Relaxed crystal structures

SrHgGe (P63mc), relaxed in PBE:
{"group": "P6_3mc", "cell": {"a": 4.681, "c": 8.727}, "sites": [["Sr", "2a", 0, 0, 0], ["Hg", "2b", "1/3", "2/3", 0.2638], ["Ge", "2b", "1/3", "2/3", 0.724]]}

SrZnGe (P63/mmc), relaxed in PBE:
{"group": "P6_3/mmc", "cell": {"a": 4.384, "c": 9.02}, "sites": [["Sr", "2a", 0, 0, 0], ["Zn", "2c", "1/3", "2/3", 0.25], ["Ge", "2d", "1/3", "2/3", 0.75]]}
